Relaxed surfaces of Si3SnO8 (Immm)

Miller indices refer to the conventional cell with roughly a = 5.6 Å, b = 6.2 Å, c = 6.1 Å. A slab's termination, or an adsorbate's site, needn't be the most stable one. Unless it was free, the lattice is the bulk crystal's, which may come from another functional.

A (011) slab (48 O, 18 Si and 6 Sn atoms), relaxed in r2SCAN with the first 24 atoms held:
72
Lattice="5.6343 0 0 0 8.6884 0 0 0 26.8197" pbc="T T F"
O 0 1.414 11.482
O 2.817 1.436 11.503
O 0 5.78 11.503
O 2.817 5.758 11.482
Si 1.438 2.245 12.286
Si 4.196 2.245 12.286
Si 1.379 6.589 12.286
Si 4.256 6.589 12.286
O 0 3.077 13.09
O 2.817 3.055 13.069
O 0 7.399 13.069
O 2.817 7.421 13.09
O 1.564 0.998 13.575
O 4.071 0.998 13.575
O 1.254 5.342 13.575
O 4.381 5.342 13.575
Sn 0 0.146 14.457
Si 2.817 0.146 14.457
Si 0 4.49 14.457
Sn 2.817 4.49 14.457
O 1.254 3.638 15.338
O 4.381 3.638 15.338
O 1.564 7.982 15.338
O 4.071 7.982 15.338
O 5.021 1.636 7.059
O 3.431 5.981 7.059
O 2.274 1.648 7.186
O 0.543 5.992 7.186
Si 0.807 1.924 7.876
Si 2.01 6.269 7.876
Si 3.691 2.005 7.974
Si 4.76 6.349 7.974
O 0.438 3.386 8.374
O 2.379 7.73 8.374
O 3.231 3.344 8.723
O 5.22 7.688 8.723
O 0.965 0.997 9.263
O 4.113 1.07 9.311
O 1.852 5.341 9.263
O 4.339 5.414 9.311
Si 5.444 0.013 10.092
Sn 0.176 4.331 10.073
Si 3.007 4.357 10.092
Sn 2.641 8.676 10.073
O 1.686 3.486 10.949
O 1.131 7.83 10.949
O 4.207 3.537 11.016
O 4.245 7.881 11.016
O 2.817 1.584 15.823
O 0 5.928 15.823
O 0 1.569 15.866
O 2.817 5.913 15.866
Si 1.369 2.388 16.635
Si 4.266 2.388 16.635
Si 1.448 6.733 16.635
Si 4.186 6.732 16.635
O 0 3.242 17.405
O 2.817 3.275 17.405
O 0 7.619 17.405
O 2.817 7.586 17.405
O 1.291 1.23 17.957
O 4.343 1.23 17.957
O 1.526 5.575 17.957
O 4.108 5.574 17.957
Si 0 0.15 18.661
Si 2.817 4.495 18.661
Sn 2.817 0.222 18.917
Sn 0 4.566 18.917
O 1.644 3.996 19.751
O 3.99 3.997 19.751
O 1.173 8.34 19.751
O 4.461 8.341 19.751

A (233) slab (64 O, 24 Si and 8 Sn atoms), relaxed in r2SCAN:
96
Lattice="8.6884 0 0 -0.1461 9.5015 0 0 0 23.7132" pbc="T T F"
O 8.355 3.837 6.866
O 3.922 3.107 7.008
O 1.297 1.234 7.066
O 5.501 6.481 7.125
O 5.896 1.33 7.215
O 7.206 8.142 7.207
Sn 4.409 4.961 7.424
O 0.955 6.452 7.399
O 2.75 8.181 7.376
Si 2.226 0.122 7.746
Si 0.132 5.134 7.736
Si 6.521 9.497 7.738
Si 4.841 2.269 8.161
O 3.543 0.995 8.34
Sn 0.178 2.436 8.267
Si 6.432 7.097 8.46
O 5.553 3.835 8.594
O 2.982 5.616 8.587
O 7.49 5.616 8.582
Si 2.035 7.152 8.593
O 7.831 0.718 8.661
O 5.477 8.617 8.664
O 1.024 4.197 8.799
O 1.179 8.825 8.925
O 7.629 8.001 9.739
O 5.386 1.68 9.775
O 7.457 3.106 9.794
O 5.684 6.167 9.792
Si 6.542 4.63 9.882
O 3.332 7.689 9.879
Si 0.01 0.024 10.018
Sn 4.331 0 9.954
O 0.906 1.553 10.032
O 2.939 3.177 9.957
Si 2.178 4.723 9.981
O 1.265 6.305 9.952
O 3.348 5.485 11.047
Si 6.554 2.25 11.081
O 5.65 3.765 11.12
O 2.916 0.627 11.182
O 7.336 0.65 11.199
Si 2.131 2.232 11.165
O 7.686 5.183 11.173
Sn 8.454 7.016 11.227
O 1.263 3.871 11.338
Si 4.033 7.064 11.33
O 0.679 8.79 11.341
O 5.06 8.493 11.429
O 7.68 2.992 12.284
O 3.373 2.696 12.372
Si 0.019 4.422 12.383
O 2.789 7.614 12.375
O 5.551 1.334 12.514
O 1.282 1.357 12.531
Sn 4.286 4.469 12.487
O 5.055 6.303 12.541
Si 1.921 9.254 12.548
O 7.091 7.72 12.593
Si 6.186 9.236 12.632
O 0.704 6 12.666
O 3.292 0.431 13.681
Si 4.188 1.96 13.695
Si 1.874 6.762 13.732
Sn 8.555 1.984 13.759
O 0.72 3.797 13.834
O 2.787 5.18 13.761
Si 6.198 6.855 13.831
O 1.113 8.309 13.756
O 7.5 0.304 13.939
O 7.057 5.319 13.921
O 5.283 8.379 13.919
O 5.111 3.485 13.974
O 2.873 2.66 14.788
O 3.028 7.289 14.914
O 7.263 2.869 15.049
O 5.055 1.266 15.052
Si 2.017 4.333 15.121
O 1.07 5.869 15.126
O 5.251 5.869 15.131
O 7.187 7.65 15.119
Si 6.309 4.388 15.253
O 0.655 0.989 15.373
Sn 3.874 9.049 15.446
Si 7.899 9.217 15.552
Si 1.972 1.862 15.968
Si 6.22 1.988 15.976
Si 3.92 6.351 15.978
O 1.302 3.305 16.338
O 3.097 5.034 16.314
Sn 8.331 6.524 16.289
O 6.99 0.654 16.498
O 5.535 3.343 16.506
O 2.901 0.75 16.647
O 7.239 5.005 16.589
O 0.13 8.379 16.705
O 4.385 7.648 16.847

A (112) slab (40 O, 15 Si and 5 Sn atoms), relaxed in r2SCAN with the first 21 atoms held:
60
Lattice="5.1777 0 0 -0.7019 8.3825 0 0 0 26.5303" pbc="T T F"
O 3.079 7.423 11.146
O 0.328 3.409 11.154
Si 0 0 11.596
O 1.397 0.96 12.045
O 4.147 4.974 12.037
Si 4.077 3.202 12.195
O 3.992 1.366 12.366
O 1.377 5.179 12.505
Sn 2.943 6.361 12.82
O 4.509 7.543 13.134
O 2.596 2.973 13.273
Si 2.511 1.137 13.445
O 0.013 3.379 13.595
O 1.739 7.748 13.603
Si 1.41 4.339 14.044
O 1.082 0.93 14.486
O 2.807 5.298 14.493
Si 0.309 7.54 14.643
O 0.224 5.705 14.815
O 3.489 1.135 14.954
Sn -0.123 2.317 15.268
O 0.213 4.217 6.774
O 0.086 1.274 7.426
Si 0.215 2.925 7.697
O 2.977 4.95 7.712
Sn -0.493 5.917 7.79
O 0.976 7.085 8.165
O 3.4 7.501 8.515
O 4.007 2.735 8.616
Si 4.231 0.805 8.69
O 1.535 3.119 8.708
Si 3.017 4.191 9.197
O 2.686 0.621 9.421
O 4.519 5.052 9.615
Si 1.882 7.177 9.593
O 1.901 5.4 9.976
O -0.009 0.852 10.082
Sn 1.59 2.035 10.405
O 3.049 3.277 10.747
O 0.492 7.035 10.828
Si 0.388 5.203 11.016
O 1.449 3.517 15.599
O 3.943 7.319 15.646
Si 3.908 5.526 15.874
O 3.905 3.752 16.081
O 1.304 7.711 16.12
Si 3.539 0.106 16.428
O 4.966 1.215 16.937
O 2.47 5.314 17.02
O 2.456 1.797 17.18
Si 2.558 3.587 17.154
O -0.238 5.577 17.288
Si 1.052 1.45 17.97
O 2.909 7.848 17.957
Sn 1.251 6.817 18.117
O 0.945 3.187 18.21
Si -0.19 4.443 18.528
O 3.571 3.693 18.604
O 1.135 0.191 18.916
O 0.637 5.442 19.504

A (121) slab (80 O, 30 Si and 10 Sn atoms), relaxed in r2SCAN:
120
Lattice="5.1777 0 0 0.9133 16.4938 0 0 0 26.8211" pbc="T T F"
O 2.978 10.973 6.753
O 2.996 13.999 6.907
O 4.68 5.805 7.227
Si 3.009 12.468 7.443
O 5.385 14.128 7.419
O 3.531 3.408 7.69
O 5.255 8.408 7.683
Si 4.036 15.039 7.8
O 2.837 16.429 8.023
O 5.219 16.419 7.969
O 2.907 8.162 8.171
Sn 4.177 10.076 8.169
O 4.443 12.106 8.235
Si 4.315 7.034 8.262
Si 4.431 4.593 8.354
Sn 3.423 1.644 8.502
O 1.845 12.383 8.625
O 0.686 4.017 8.9
Si 5.495 13.341 8.923
Si 1.427 8.426 9.025
Si 1.499 16.453 9.106
O 3.495 5.834 9.212
O 0.891 10.023 9.2
O 0.612 6.961 9.312
O 3.984 14.348 9.332
O 0.101 1.578 9.354
O 1.233 14.789 9.482
O 3.2 10.308 9.908
O 2.418 2.109 10.075
Si 1.756 11.339 10.226
Si 0.805 3.109 10.405
O 5.609 12.421 10.399
O 2.138 8.196 10.576
O 2.428 16.45 10.603
O 4.521 3.84 10.825
Sn 1.913 6.211 10.82
Sn 2.57 14.499 10.916
O 2.837 12.507 11.041
O 1.984 4.257 11.105
O 3.887 0.085 11.394
O 4.501 8.326 11.352
Si 3.149 9.322 11.545
Si 2.471 1.111 11.592
O 1.678 10.349 11.655
O 0.945 2.037 11.803
O 3.5 5.975 12.052
O 4.1 14.212 12.111
Si 3.475 4.208 12.16
O 4.046 10.74 12.205
Si 3.967 12.481 12.334
O 3.284 2.421 12.402
O 0.76 6.304 12.471
O 1.293 14.592 12.497
Si 4.527 7.336 12.78
Si 5.01 15.575 12.777
O 2.447 0.097 13.14
O 3.053 8.368 13.127
O 5.495 12.431 13.132
O 4.862 4.195 13.263
Sn 5.638 10.44 13.34
Sn 4.929 2.243 13.481
O 0.527 8.489 13.558
O 5.072 0.253 13.689
O 2.336 4.315 13.694
O 2.942 12.587 13.681
Si 0.862 5.347 14.041
Si 1.293 13.602 14.044
O 5.009 14.585 14.324
O 4.629 6.379 14.35
O 2.105 10.262 14.419
Si 1.422 0.202 14.487
O 1.344 1.943 14.616
Si 1.915 8.475 14.661
O 2.203 14.965 14.71
O 1.889 6.709 14.769
O 4.444 10.646 15.018
O 3.711 2.335 15.166
Si 2.918 11.572 15.229
Si 2.24 3.361 15.276
O 1.502 12.598 15.427
O 0.888 4.357 15.469
O 3.405 8.426 15.717
O 2.553 0.176 15.78
Sn 3.733 14.678 15.905
Sn 3.476 6.472 16.001
O 0.868 8.844 15.997
O 3.251 4.487 16.245
O 3.875 12.727 16.219
O 4.957 0.262 16.422
Si 4.584 9.574 16.416
Si 3.633 1.344 16.595
O 2.971 10.574 16.746
O 2.189 2.376 16.913
O 5.07 14.388 17.339
O 4.777 5.723 17.509
O 5.288 11.105 17.468
O 2.319 14.829 17.489
O 4.498 2.66 17.621
O 1.894 6.85 17.609
Si 4.803 12.724 17.715
Si 3.962 4.257 17.796
O 4.703 8.667 17.922
Si 5.986 15.836 17.898
O 3.544 0.301 18.196
Sn 1.966 11.039 18.32
Si 0.958 8.09 18.467
O 0.946 0.577 18.586
Si 1.074 5.65 18.56
Sn 1.212 2.608 18.652
O 2.482 4.521 18.65
O 3.466 12.748 18.798
O 1.084 12.758 18.853
Si 2.267 14.138 19.021
O 5.312 4.276 19.138
O 1.858 9.276 19.131
Si 2.38 0.215 19.378
O 0.917 15.049 19.402
O 0.709 6.879 19.594
O 3.306 15.178 19.914
O 2.411 1.71 20.068
